Relaxed surfaces of ScFe6Sn6 (P6/mmm)

Miller indices refer to the conventional cell with roughly a = 5.4 Å, c = 9.0 Å. A slab's termination, or an adsorbate's site, needn't be the most stable one. Unless it was free, the lattice is the bulk crystal's, which may come from another functional.

A (0001) slab with H added as an adsorbate (12 Fe, 1 H, 2 Sc and 12 Sn atoms), relaxed in RPBE with the first 16 atoms held:
27
Lattice="5.428 0 0 0 9.4015 0 0 0 23.883" pbc="T T F"
Sn 0 6.127 6.096
Sn 2.714 7.975 6.096
Sn 0 0.068 7.63
Sn 2.714 4.632 7.63
Fe 1.357 7.051 8.436
Fe 4.071 7.051 8.436
Fe 2.714 0.037 8.463
Fe 1.357 2.35 8.52
Fe 4.071 2.35 8.52
Fe 0 4.664 8.463
Sc 0 0 10.695
Sn 2.714 1.564 10.723
Sn 0 3.137 10.723
Sc 2.714 4.701 10.695
Sn 0 6.264 10.658
Sn 2.714 7.838 10.658
Fe 1.358 2.354 12.943
Fe 4.077 2.353 12.943
Fe 0.004 4.723 12.931
Fe 1.37 7.048 12.889
Fe 4.065 7.049 12.889
Fe 2.718 9.359 12.914
Sn 2.719 4.726 13.771
H 0.003 6.268 13.773
Sn 0.005 9.367 13.754
Sn 2.718 1.397 15.285
Sn 0.004 3.219 15.293

A (0001) slab with OH added as an adsorbate (12 Fe, 1 H, 1 O, 2 Sc and 12 Sn atoms, net moment 0.8 μB), relaxed in RPBE with the first 16 atoms held:
28
Lattice="5.428 0 0 0 9.4015 0 0 0 23.883" pbc="T T F"
Sn 0 6.127 6.096
Sn 2.714 7.975 6.096
Sn 0 0.068 7.63
Sn 2.714 4.632 7.63
Fe 1.357 7.051 8.436
Fe 4.071 7.051 8.436
Fe 2.714 0.037 8.463
Fe 1.357 2.35 8.52
Fe 4.071 2.35 8.52
Fe 0 4.664 8.463
Sc 0 0 10.695
Sn 2.714 1.564 10.723
Sn 0 3.137 10.723
Sc 2.714 4.701 10.695
Sn 0 6.264 10.658
Sn 2.714 7.838 10.658
Fe 1.365 2.366 12.928
Fe 4.063 2.366 12.928
Fe 0 4.615 12.943
Fe 1.452 7.079 12.909
Fe 3.976 7.079 12.909
Fe 2.714 9.359 12.912
Sn 0 0.061 13.721
Sn 2.714 4.625 13.771
O 0 6.332 14.178
H 0.001 6.297 15.149
Sn 2.714 1.34 15.287
Sn 0 3.073 15.323

A (0001) slab (12 Fe, 2 Sc and 12 Sn atoms), relaxed in RPBE with the first 16 atoms held:
26
Lattice="5.428 0 0 0 9.4015 0 0 0 23.883" pbc="T T F"
Sn 0 6.127 6.096
Sn 2.714 7.975 6.096
Sn 0 0.068 7.63
Sn 2.714 4.632 7.63
Fe 1.357 7.051 8.436
Fe 4.071 7.051 8.436
Fe 2.714 0.037 8.463
Fe 1.357 2.35 8.52
Fe 4.071 2.35 8.52
Fe 0 4.664 8.463
Sc 0 0 10.695
Sn 2.714 1.564 10.723
Sn 0 3.137 10.723
Sc 2.714 4.701 10.695
Sn 0 6.264 10.658
Sn 2.714 7.838 10.658
Fe 1.356 2.35 12.946
Fe 4.072 2.35 12.946
Fe 0 4.74 12.919
Fe 1.356 7.055 12.86
Fe 4.072 7.055 12.86
Fe 2.714 9.367 12.917
Sn 2.714 4.773 13.756
Sn 0 9.334 13.759
Sn 2.714 1.426 15.288
Sn 0 3.278 15.287
